Relaxed structures from a DFT study of SiH3SiH2SiH2 adsorbed on Si-terminated TiSi(210) (axes b < c < a)

They can include metastable forms and reference structures, such as a clean host or a free molecule. Learned potentials proposed many of the starting structures, and made any amorphous part.

A slab (H7Si35Ti32), relaxed in rev-vdW-DF2 with the first 36 atoms held:
74
Lattice="10.9641 0 0 -4.5495 8.8918 0 0 0 25" pbc="T T F"
Si -0.157 1.901 6
Si 4.657 3.206 6
Si -2.432 6.347 6
Si 2.382 7.652 6
Ti 2.087 3.151 6.142
Ti 6.984 4.295 6.142
Ti -0.188 7.597 6.142
Ti 4.709 8.741 6.142
Ti 1.447 0.019 6.636
Ti 6.344 1.162 6.636
Ti -0.828 4.465 6.636
Ti 4.069 5.608 6.636
Si 3.774 1.107 6.778
Si 8.588 2.413 6.778
Si 1.499 5.553 6.778
Si 6.313 6.859 6.778
Si 8.401 0.67 8.426
Si 2.251 1.975 8.426
Si 6.126 5.116 8.426
Si -0.024 6.421 8.426
Ti -0.319 1.92 8.568
Ti 4.578 3.064 8.568
Ti -2.594 6.366 8.568
Ti 2.303 7.51 8.568
Ti 7.73 3.234 9.062
Ti 1.663 4.377 9.062
Ti 5.455 7.68 9.062
Ti -0.612 8.823 9.062
Si 6.182 1.181 9.204
Si -0.907 4.322 9.204
Si 3.907 5.627 9.204
Si -3.182 8.768 9.204
Si -0.155 0.744 10.852
Si 3.72 3.885 10.852
Si -2.43 5.19 10.852
Si 1.445 8.331 10.852
Ti 8.23 0.69 11.036
Ti 2.191 1.815 11.006
Ti 5.945 5.126 11.041
Ti -0.113 6.282 11.026
Ti 5.322 1.992 11.506
Ti -0.746 3.163 11.532
Ti 3.053 6.46 11.482
Ti -3.02 7.588 11.506
Si 7.623 3.126 11.627
Si 1.53 4.374 11.614
Si 5.354 7.574 11.631
Si -0.759 8.789 11.645
Ti -0.21 0.602 13.347
Si 1.287 2.681 13.303
Ti 1.317 8.359 13.347
Ti -2.493 5.073 13.354
Ti 3.569 3.878 13.48
Si 6.192 3.886 13.496
Si -0.974 7.17 13.534
Si 3.911 8.364 13.515
Ti 2.926 0.856 13.84
Ti 7.848 1.885 13.776
Ti 0.645 5.265 13.794
Ti 5.583 6.333 13.822
Si 2.898 6.316 14.088
Si 5.29 1.784 14.17
Si -3.214 7.613 14.187
Si -0.925 3.129 14.259
H 2.454 1.161 15.652
H 0.861 5.232 15.745
H 5.506 6.099 15.687
Si 2.742 2.747 15.75
Si 4.503 4.844 15.82
Si 0.578 3.702 16.041
H 5.464 3.971 16.585
H 3.587 5.437 16.861
H 3.462 2.648 17.073
H -0.186 3.84 17.328

A slab (H7Si35Ti32), relaxed in rev-vdW-DF2 with the first 36 atoms held:
74
Lattice="10.9641 0 0 -4.5495 8.8918 0 0 0 25" pbc="T T F"
Si -0.157 1.901 6
Si 4.657 3.206 6
Si -2.432 6.347 6
Si 2.382 7.652 6
Ti 2.087 3.151 6.142
Ti 6.984 4.295 6.142
Ti -0.188 7.597 6.142
Ti 4.709 8.741 6.142
Ti 1.447 0.019 6.636
Ti 6.344 1.162 6.636
Ti -0.828 4.465 6.636
Ti 4.069 5.608 6.636
Si 3.774 1.107 6.778
Si 8.588 2.413 6.778
Si 1.499 5.553 6.778
Si 6.313 6.859 6.778
Si 8.401 0.67 8.426
Si 2.251 1.975 8.426
Si 6.126 5.116 8.426
Si -0.024 6.421 8.426
Ti -0.319 1.92 8.568
Ti 4.578 3.064 8.568
Ti -2.594 6.366 8.568
Ti 2.303 7.51 8.568
Ti 7.73 3.234 9.062
Ti 1.663 4.377 9.062
Ti 5.455 7.68 9.062
Ti -0.612 8.823 9.062
Si 6.182 1.181 9.204
Si -0.907 4.322 9.204
Si 3.907 5.627 9.204
Si -3.182 8.768 9.204
Si -0.155 0.744 10.852
Si 3.72 3.885 10.852
Si -2.43 5.19 10.852
Si 1.445 8.331 10.852
Ti 8.233 0.687 11.032
Ti 2.188 1.821 11.034
Ti 5.95 5.126 11.038
Ti -0.107 6.272 11.042
Ti 5.323 1.994 11.503
Ti -0.748 3.15 11.484
Ti 3.05 6.448 11.516
Ti -3.013 7.589 11.506
Si 7.627 3.126 11.612
Si 1.518 4.362 11.643
Si 5.358 7.571 11.62
Si -0.755 8.787 11.646
Ti -0.2 0.623 13.349
Ti -2.472 5.064 13.349
Ti 1.32 8.379 13.348
Si 1.282 2.703 13.414
Ti 3.592 3.878 13.432
Si 6.209 3.893 13.478
Si -0.944 7.162 13.544
Si 3.934 8.397 13.484
Ti 2.956 0.866 13.85
Ti 7.876 1.899 13.761
Ti 5.628 6.353 13.809
Ti 0.639 5.221 13.869
Si -0.94 3.141 14.142
Si 2.878 6.381 14.125
Si 5.316 1.797 14.16
Si -3.181 7.629 14.183
Si 4.209 5.14 15.585
H 2.576 1.192 15.692
H 5.63 5.882 15.672
Si 3.07 2.738 15.769
H 0.732 5.032 15.89
Si 1.185 3.828 16.757
H 4.024 2.551 16.925
H -0.042 3.028 17.046
H 3.827 5.33 17.021
H 1.553 4.561 18.013
